Relaxed structures from a DFT study of Si on Al's site at the threading edge (a-type) dislocation in AlN (P63mc)

They can include metastable forms and reference structures, such as a clean host or a free molecule. Learned potentials proposed many of the starting structures, and made any amorphous part.

The defect in the dipole's cell (Al339N340Si, net moment 1 μB), relaxed in r2SCAN:
680
Lattice="26.4386 0 -0.0002 1.6211 26.9622 -0.0001 0 0 9.9566" pbc="T T T"
Al 20.744 13.608 0.004
Al 23.691 13.552 0.003
Al 19.952 21.918 0.061
N 22.245 16.192 1.731
N 9.001 9.064 1.82
N 23.637 18.933 1.842
N 22.148 0.141 1.899
N 18.881 0.203 1.902
N 25.445 0.233 1.897
N 2.336 0.408 1.896
N 15.549 0.406 1.898
N 5.659 0.588 1.897
N 12.234 0.595 1.899
N 8.949 0.676 1.899
N 20.543 2.826 1.896
N 23.772 2.82 1.895
N 0.603 2.916 1.896
N 17.296 2.921 1.899
N 3.92 3.087 1.897
N 13.988 3.109 1.899
N 7.281 3.301 1.9
N 10.633 3.32 1.902
N 18.993 5.535 1.895
N 22.169 5.481 1.893
N 25.353 5.509 1.893
N 2.137 5.626 1.897
N 15.786 5.666 1.9
N 5.43 5.84 1.904
N 12.497 5.892 1.907
N 8.982 6.255 1.931
N 20.66 8.201 1.886
N 23.722 8.177 1.886
N 17.624 8.316 1.886
N 26.777 8.255 1.884
N 3.345 8.435 1.881
N 14.644 8.507 1.882
N 6.231 8.722 1.857
N 11.779 8.785 1.855
N 22.207 10.885 1.88
N 25.193 10.918 1.877
N 19.233 10.99 1.88
N 1.706 11.089 1.879
N 16.303 11.193 1.882
N 4.61 11.344 1.873
N 13.398 11.414 1.872
N 7.502 11.611 1.858
N 10.497 11.634 1.857
N 20.751 13.634 1.873
N 23.697 13.568 1.868
N 26.621 13.737 1.877
N 17.856 13.89 1.886
N 3.083 13.995 1.877
N 14.933 14.081 1.877
N 6.007 14.221 1.871
N 9.001 14.31 1.868
N 11.999 14.259 1.871
N 25.121 16.354 1.863
N 1.555 16.649 1.875
N 19.414 16.585 1.888
N 16.473 16.759 1.876
N 4.493 16.861 1.875
N 13.515 16.913 1.877
N 7.489 16.976 1.875
N 10.51 16.992 1.875
N 21.088 19.238 1.88
N 26.393 19.292 1.868
N 18.092 19.423 1.874
N 2.895 19.494 1.876
N 5.919 19.621 1.879
N 15.095 19.564 1.881
N 8.983 19.677 1.881
N 12.052 19.656 1.881
N 24.048 21.752 1.902
N 19.972 22 1.894
N 27.381 22.024 1.893
N 4.173 22.2 1.889
N 16.835 22.163 1.894
N 7.364 22.307 1.888
N 10.531 22.337 1.888
N 13.685 22.287 1.89
N 22.112 24.406 1.908
N 25.476 24.494 1.901
N 2.388 24.701 1.894
N 18.711 24.684 1.898
N 5.684 24.872 1.893
N 15.415 24.86 1.896
N 8.938 24.972 1.893
N 12.169 24.969 1.894
Al 22.245 17.919 2.433
Al 22.661 20.459 2.442
Al 18.403 21.209 2.448
Al 20.329 23.691 2.449
Al 18.905 2.012 2.475
Al 22.152 1.952 2.474
Al 25.422 2.033 2.474
Al 2.293 2.198 2.475
Al 15.605 2.197 2.476
Al 5.631 2.388 2.476
Al 12.278 2.398 2.476
Al 8.959 2.488 2.476
Al 20.569 4.623 2.478
Al 23.764 4.617 2.477
Al 0.549 4.708 2.478
Al 17.362 4.72 2.479
Al 3.821 4.872 2.481
Al 14.1 4.899 2.481
Al 7.172 5.085 2.504
Al 10.736 5.114 2.497
Al 19.103 7.33 2.483
Al 22.184 7.274 2.482
Al 25.275 7.301 2.482
Al 1.909 7.415 2.484
Al 16.058 7.46 2.484
Al 4.917 7.605 2.485
Al 13.078 7.655 2.485
Al 7.761 7.913 2.487
Al 10.272 7.957 2.494
Al 20.689 9.988 2.483
Al 23.71 9.962 2.482
Al 26.72 10.044 2.482
Al 17.704 10.112 2.482
Al 3.243 10.23 2.48
Al 14.77 10.308 2.479
Al 6.146 10.5 2.474
Al 11.873 10.556 2.474
Al 9.006 10.762 2.472
Al 22.207 12.654 2.488
Al 25.205 12.69 2.484
Al 19.232 12.772 2.486
Al 1.709 12.878 2.479
Al 16.327 12.997 2.479
Al 4.615 13.133 2.476
Al 13.412 13.201 2.476
Al 7.525 13.362 2.477
Al 10.489 13.384 2.477
Al 23.726 15.317 2.467
Al 20.723 15.398 2.469
Al 26.642 15.517 2.481
Al 17.875 15.701 2.481
Al 3.09 15.789 2.476
Al 14.948 15.877 2.476
Al 6.021 15.996 2.477
Al 11.994 16.034 2.477
Al 9.004 16.08 2.477
Al 25.105 18.124 2.474
Al 1.488 18.448 2.475
Al 19.529 18.432 2.467
Al 4.442 18.647 2.476
Al 16.557 18.56 2.472
Al 13.552 18.701 2.475
Al 7.466 18.757 2.475
Al 10.514 18.774 2.475
Al 25.839 21.027 2.455
Al 2.618 21.266 2.466
Al 5.8 21.404 2.471
Al 12.097 21.444 2.473
Al 15.232 21.353 2.469
Al 8.957 21.463 2.473
Al 23.822 23.567 2.46
Al 27.208 23.805 2.467
Al 17.021 23.945 2.464
Al 4.078 23.984 2.47
Al 7.333 24.096 2.472
Al 10.553 24.128 2.473
Al 13.768 24.077 2.472
Al 22.124 26.243 2.469
Al 25.432 26.306 2.47
Al 2.329 26.49 2.472
Al 18.791 26.46 2.468
Al 5.652 26.664 2.472
Al 15.476 26.652 2.473
Al 8.94 26.77 2.473
Al 12.197 26.767 2.473
N 7.727 7.833 4.342
N 10.301 7.859 4.343
N 9.009 10.732 4.329
N 23.72 15.296 4.334
N 20.723 15.367 4.34
N 22.239 17.841 4.289
N 25.1 18.092 4.338
N 18.903 2.037 4.387
N 22.155 1.974 4.386
N 25.425 2.06 4.385
N 2.296 2.229 4.385
N 15.603 2.228 4.388
N 5.636 2.417 4.39
N 12.274 2.426 4.392
N 8.96 2.512 4.391
N 20.571 4.637 4.382
N 23.765 4.633 4.382
N 0.547 4.728 4.382
N 17.366 4.735 4.384
N 3.818 4.896 4.386
N 14.105 4.919 4.389
N 7.195 5.124 4.393
N 10.726 5.143 4.396
N 19.11 7.327 4.375
N 22.185 7.276 4.375
N 25.271 7.304 4.374
N 1.897 7.41 4.371
N 16.074 7.449 4.372
N 4.887 7.584 4.364
N 13.112 7.628 4.365
N 20.688 9.979 4.371
N 23.711 9.957 4.371
N 26.725 10.033 4.369
N 17.7 10.095 4.371
N 3.249 10.212 4.367
N 14.768 10.286 4.369
N 6.151 10.474 4.356
N 11.871 10.526 4.354
N 22.206 12.645 4.371
N 25.212 12.676 4.367
N 19.222 12.751 4.37
N 1.723 12.859 4.366
N 16.317 12.973 4.37
N 4.629 13.111 4.364
N 13.401 13.178 4.364
N 7.535 13.342 4.353
N 10.484 13.363 4.353
N 26.649 15.497 4.363
N 17.869 15.672 4.372
N 3.101 15.768 4.366
N 14.939 15.855 4.368
N 6.03 15.98 4.362
N 11.987 16.018 4.363
N 9.005 16.068 4.361
N 1.481 18.426 4.365
N 19.515 18.379 4.369
N 16.555 18.539 4.37
N 4.44 18.636 4.369
N 13.549 18.689 4.371
N 7.464 18.752 4.369
N 10.512 18.768 4.37
N 22.647 20.513 4.381
N 25.821 21.03 4.386
N 18.37 21.191 4.367
N 2.607 21.27 4.382
N 5.795 21.411 4.378
N 12.097 21.447 4.377
N 15.232 21.351 4.378
N 8.955 21.469 4.377
N 23.822 23.591 4.393
N 20.344 23.769 4.378
N 27.206 23.829 4.384
N 4.077 24.006 4.383
N 17.02 23.968 4.387
N 7.334 24.115 4.382
N 10.553 24.143 4.382
N 13.768 24.092 4.383
N 22.125 26.273 4.393
N 25.436 26.334 4.388
N 2.332 26.522 4.385
N 18.789 26.502 4.386
N 5.656 26.693 4.385
N 15.472 26.681 4.388
N 8.942 26.793 4.386
N 12.196 26.79 4.386
Al 5.422 5.848 4.941
Al 12.514 5.897 4.939
Al 8.994 6.309 4.862
Al 9.004 9.005 4.942
Al 23.584 18.907 4.931
Al 18.877 0.229 4.962
Al 22.147 0.164 4.961
Al 25.447 0.26 4.961
Al 2.338 0.437 4.962
Al 15.548 0.432 4.966
Al 5.662 0.612 4.961
Al 12.235 0.615 4.962
Al 8.951 0.694 4.961
Al 20.542 2.84 4.963
Al 23.773 2.838 4.962
Al 0.604 2.939 4.961
Al 17.295 2.941 4.962
Al 3.921 3.113 4.96
Al 13.989 3.131 4.961
Al 7.284 3.329 4.954
Al 10.634 3.341 4.954
Al 18.997 5.539 4.963
Al 22.17 5.487 4.964
Al 25.351 5.518 4.962
Al 2.13 5.636 4.958
Al 15.797 5.672 4.958
Al 20.66 8.192 4.968
Al 23.722 8.171 4.968
Al 26.777 8.247 4.967
Al 17.625 8.303 4.968
Al 3.341 8.421 4.966
Al 14.651 8.487 4.966
Al 6.236 8.69 4.956
Al 11.775 8.745 4.957
Al 22.204 10.868 4.973
Al 25.202 10.901 4.972
Al 19.221 10.968 4.972
Al 1.719 11.07 4.968
Al 16.292 11.17 4.967
Al 4.626 11.321 4.964
Al 13.387 11.389 4.965
Al 7.517 11.582 4.961
Al 10.489 11.605 4.962
Al 20.734 13.613 4.973
Al 23.706 13.551 4.973
Al 26.64 13.719 4.969
Al 17.836 13.866 4.966
Al 3.104 13.974 4.965
Al 14.917 14.061 4.967
Al 6.025 14.201 4.965
Al 11.987 14.24 4.965
Al 9.004 14.295 4.963
Al 22.239 16.176 4.967
Al 25.126 16.341 4.965
Al 1.57 16.633 4.966
Al 19.401 16.56 4.959
Al 16.462 16.746 4.97
Al 4.505 16.846 4.967
Al 13.507 16.9 4.968
Al 7.494 16.966 4.966
Al 10.508 16.983 4.966
Al 21.111 19.144 4.988
Al 26.362 19.273 4.97
Al 18.107 19.41 4.978
Al 2.88 19.484 4.969
Al 5.914 19.619 4.968
Al 15.101 19.556 4.97
Al 8.983 19.676 4.967
Al 12.054 19.653 4.968
Al 24.03 21.764 4.95
Al 27.367 22.038 4.959
Al 19.844 22.116 5.044
Al 4.167 22.214 4.964
Al 16.838 22.174 4.969
Al 7.363 22.319 4.965
Al 10.534 22.346 4.965
Al 13.693 22.293 4.967
Al 22.107 24.438 4.965
Al 25.473 24.522 4.96
Al 2.386 24.728 4.963
Al 18.706 24.721 4.975
Al 5.686 24.894 4.963
Al 15.419 24.879 4.966
Al 8.941 24.989 4.963
Al 12.173 24.983 4.964
N 6.231 8.722 6.836
N 11.779 8.785 6.834
N 9.001 9.064 6.798
N 7.502 11.611 6.836
N 10.497 11.634 6.835
N 6.007 14.221 6.849
N 9.001 14.31 6.847
N 11.998 14.259 6.849
N 22.244 16.195 6.819
N 25.121 16.347 6.845
N 23.632 18.915 6.79
N 19.97 21.988 6.82
N 22.147 0.139 6.878
N 18.881 0.201 6.879
N 25.445 0.233 6.876
N 2.336 0.408 6.874
N 15.551 0.402 6.878
N 5.659 0.588 6.875
N 12.234 0.594 6.877
N 8.949 0.676 6.877
N 20.543 2.825 6.874
N 23.772 2.819 6.874
N 0.603 2.916 6.874
N 17.296 2.921 6.877
N 3.92 3.087 6.875
N 13.989 3.108 6.878
N 7.281 3.301 6.878
N 10.633 3.32 6.88
N 18.993 5.534 6.873
N 22.169 5.48 6.871
N 25.353 5.508 6.872
N 2.137 5.625 6.876
N 15.786 5.666 6.878
N 5.43 5.84 6.883
N 12.498 5.892 6.886
N 8.982 6.255 6.91
N 20.66 8.2 6.865
N 23.722 8.177 6.864
N 17.624 8.316 6.865
N 26.777 8.255 6.863
N 3.345 8.435 6.859
N 14.644 8.506 6.86
N 22.206 10.885 6.859
N 25.194 10.917 6.859
N 19.232 10.989 6.861
N 1.706 11.088 6.857
N 16.302 11.192 6.86
N 4.61 11.344 6.851
N 13.398 11.413 6.851
N 20.746 13.639 6.859
N 23.7 13.574 6.856
N 26.624 13.735 6.852
N 17.852 13.887 6.86
N 3.084 13.995 6.855
N 14.931 14.081 6.855
N 1.557 16.65 6.857
N 19.41 16.573 6.861
N 16.47 16.759 6.859
N 4.494 16.861 6.854
N 13.514 16.913 6.856
N 7.489 16.976 6.853
N 10.51 16.992 6.854
N 21.081 19.216 6.868
N 26.393 19.293 6.85
N 18.09 19.417 6.853
N 2.895 19.494 6.855
N 5.919 19.621 6.858
N 15.095 19.564 6.859
N 8.983 19.677 6.859
N 12.052 19.656 6.86
N 24.064 21.756 6.866
N 27.385 22.025 6.864
N 4.174 22.2 6.866
N 16.837 22.16 6.86
N 7.364 22.307 6.866
N 10.532 22.337 6.866
N 13.687 22.286 6.866
N 22.114 24.4 6.888
N 25.478 24.494 6.879
N 2.389 24.701 6.872
N 18.715 24.675 6.882
N 5.685 24.872 6.871
N 15.416 24.858 6.873
N 8.939 24.972 6.872
N 12.17 24.968 6.872
Al 23.714 15.327 7.446
Al 20.732 15.405 7.446
Al 22.251 17.908 7.438
Al 25.102 18.121 7.443
Al 22.732 20.449 7.423
Al 25.854 21.032 7.436
Al 18.394 21.2 7.443
Al 2.621 21.267 7.443
Al 5.801 21.404 7.449
Al 23.83 23.565 7.445
Al 27.211 23.805 7.445
Al 17.017 23.94 7.448
Al 4.078 23.984 7.448
Al 7.334 24.096 7.45
Al 25.433 26.306 7.449
Al 18.905 2.01 7.454
Al 22.152 1.95 7.453
Al 25.422 2.033 7.453
Al 2.293 2.199 7.454
Al 15.606 2.195 7.456
Al 5.631 2.388 7.454
Al 12.279 2.397 7.455
Al 8.959 2.488 7.454
Al 20.568 4.622 7.456
Al 23.764 4.617 7.456
Al 0.549 4.708 7.457
Al 17.362 4.719 7.457
Al 3.821 4.872 7.459
Al 14.1 4.898 7.46
Al 7.172 5.085 7.482
Al 10.737 5.114 7.476
Al 19.103 7.329 7.461
Al 22.184 7.273 7.46
Al 25.275 7.301 7.46
Al 1.909 7.415 7.462
Al 16.058 7.459 7.462
Al 4.917 7.605 7.463
Al 13.078 7.655 7.463
Al 7.761 7.913 7.465
Al 10.271 7.957 7.472
Al 20.69 9.988 7.461
Al 23.71 9.962 7.461
Al 26.721 10.044 7.46
Al 17.703 10.112 7.461
Al 3.243 10.229 7.457
Al 14.769 10.308 7.457
Al 6.146 10.5 7.452
Al 11.873 10.556 7.453
Al 9.006 10.762 7.45
Al 22.206 12.657 7.457
Al 25.207 12.692 7.456
Al 19.229 12.773 7.458
Al 1.71 12.878 7.456
Al 16.326 12.996 7.456
Al 4.615 13.133 7.454
Al 13.411 13.2 7.454
Al 7.526 13.362 7.455
Al 10.489 13.384 7.455
Al 26.642 15.514 7.451
Al 17.874 15.695 7.453
Al 3.091 15.789 7.454
Al 14.946 15.876 7.455
Al 6.022 15.996 7.456
Al 11.993 16.034 7.456
Al 9.004 16.08 7.455
Al 1.489 18.448 7.455
Al 19.515 18.413 7.461
Al 4.443 18.647 7.454
Al 16.553 18.558 7.457
Al 13.551 18.701 7.455
Al 7.466 18.757 7.454
Al 10.514 18.774 7.454
Al 12.098 21.444 7.451
Al 15.233 21.353 7.451
Al 8.957 21.463 7.451
Al 20.341 23.67 7.456
Al 10.553 24.128 7.451
Al 13.767 24.076 7.45
Al 22.123 26.239 7.45
Al 2.33 26.49 7.45
Al 18.794 26.454 7.458
Al 5.653 26.664 7.45
Al 15.476 26.65 7.452
Al 8.94 26.77 7.451
Al 12.197 26.767 7.451
N 1.895 7.412 9.349
N 4.887 7.584 9.342
N 13.113 7.627 9.343
N 7.727 7.833 9.32
N 10.3 7.859 9.322
N 20.688 9.983 9.35
N 23.711 9.961 9.349
N 26.722 10.039 9.347
N 17.702 10.099 9.349
N 3.248 10.213 9.345
N 14.768 10.286 9.347
N 6.151 10.474 9.334
N 11.871 10.525 9.333
N 9.009 10.732 9.307
N 22.205 12.65 9.342
N 25.201 12.698 9.342
N 19.23 12.768 9.345
N 1.719 12.86 9.345
N 16.32 12.972 9.349
N 4.628 13.111 9.342
N 13.401 13.177 9.342
N 7.535 13.341 9.331
N 10.484 13.363 9.331
N 26.626 15.494 9.338
N 17.893 15.663 9.349
N 3.093 15.766 9.344
N 14.945 15.852 9.347
N 6.027 15.98 9.341
N 11.989 16.017 9.342
N 9.004 16.067 9.34
N 22.217 17.811 9.339
N 25.091 18.092 9.312
N 1.48 18.423 9.343
N 19.505 18.357 9.344
N 4.439 18.635 9.347
N 13.547 18.688 9.349
N 7.464 18.751 9.347
N 10.511 18.767 9.348
N 22.803 20.47 9.323
N 18.304 21.199 9.342
N 18.902 2.031 9.366
N 22.153 1.971 9.365
N 25.425 2.059 9.363
N 2.296 2.23 9.364
N 15.606 2.22 9.367
N 5.636 2.418 9.368
N 12.274 2.425 9.37
N 8.96 2.513 9.369
N 20.57 4.636 9.361
N 23.765 4.633 9.36
N 0.546 4.728 9.36
N 17.367 4.734 9.363
N 3.818 4.897 9.364
N 14.107 4.917 9.367
N 7.195 5.124 9.371
N 10.726 5.143 9.374
N 19.11 7.328 9.353
N 22.185 7.278 9.353
N 25.27 7.305 9.352
N 16.075 7.449 9.351
N 20.799 15.414 9.368
N 23.634 15.357 9.363
N 16.549 18.534 9.351
N 25.861 21.038 9.365
N 2.616 21.27 9.36
N 5.797 21.41 9.356
N 12.093 21.447 9.356
N 15.215 21.353 9.358
N 8.954 21.468 9.355
N 23.835 23.579 9.373
N 20.352 23.695 9.372
N 27.212 23.831 9.363
N 4.078 24.007 9.361
N 17.01 23.968 9.365
N 7.334 24.115 9.36
N 10.552 24.144 9.36
N 13.764 24.093 9.362
N 22.122 26.259 9.372
N 25.437 26.333 9.366
N 2.333 26.523 9.363
N 18.795 26.475 9.369
N 5.656 26.693 9.364
N 15.471 26.68 9.366
N 8.942 26.794 9.364
N 12.195 26.79 9.365
Al 8.994 6.309 9.84
Al 18.876 0.218 9.941
Al 22.145 0.157 9.939
Al 25.447 0.26 9.939
Al 2.338 0.438 9.94
Al 15.554 0.419 9.942
Al 5.662 0.613 9.94
Al 12.235 0.615 9.94
Al 8.951 0.695 9.939
Al 20.541 2.838 9.941
Al 23.772 2.837 9.94
Al 0.604 2.94 9.94
Al 17.296 2.938 9.94
Al 3.92 3.113 9.938
Al 13.991 3.127 9.938
Al 7.284 3.329 9.932
Al 10.635 3.341 9.933
Al 18.997 5.539 9.941
Al 22.169 5.487 9.942
Al 25.35 5.518 9.94
Al 2.129 5.637 9.936
Al 15.798 5.672 9.936
Al 5.422 5.848 9.92
Al 12.515 5.895 9.918
Al 20.66 8.194 9.947
Al 23.722 8.174 9.946
Al 17.626 8.305 9.946
Al 26.775 8.251 9.945
Al 3.341 8.421 9.945
Al 14.651 8.487 9.944
Al 6.236 8.69 9.934
Al 11.775 8.745 9.935
Al 9.004 9.005 9.92
Al 25.199 10.91 9.949
Al 19.223 10.975 9.949
Al 1.719 11.071 9.947
Al 16.291 11.17 9.946
Al 4.626 11.321 9.942
Al 13.387 11.388 9.943
Al 7.517 11.582 9.939
Al 10.489 11.605 9.94
Al 3.103 13.972 9.944
Al 14.918 14.059 9.946
Al 6.024 14.201 9.943
Al 11.988 14.239 9.944
Al 9.004 14.295 9.942
Si 22.226 16.214 9.934
Al 1.562 16.63 9.943
Al 16.471 16.742 9.944
Al 4.501 16.845 9.945
Al 13.511 16.899 9.946
Al 7.492 16.966 9.944
Al 10.509 16.982 9.944
Al 23.588 18.902 9.948
Al 21.056 19.338 9.929
Al 26.362 19.275 9.943
Al 18.107 19.418 9.943
Al 2.88 19.483 9.948
Al 5.914 19.618 9.946
Al 15.1 19.558 9.947
Al 8.982 19.676 9.945
Al 12.053 19.653 9.946
Al 24.076 21.748 9.931
Al 27.383 22.041 9.943
Al 4.171 22.214 9.943
Al 7.364 22.319 9.943
Al 10.532 22.346 9.944
Al 13.686 22.294 9.946
Al 22.1 24.412 9.94
Al 25.476 24.52 9.939
Al 2.388 24.73 9.941
Al 18.726 24.667 9.947
Al 5.686 24.895 9.942
Al 15.419 24.878 9.944
Al 8.941 24.989 9.942
Al 12.172 24.984 9.942
Al 22.204 10.87 9.951
Al 26.639 13.72 9.952
Al 17.836 13.865 9.95
Al 25.128 16.36 9.954
Al 19.396 16.588 9.955
Al 16.829 22.175 9.951
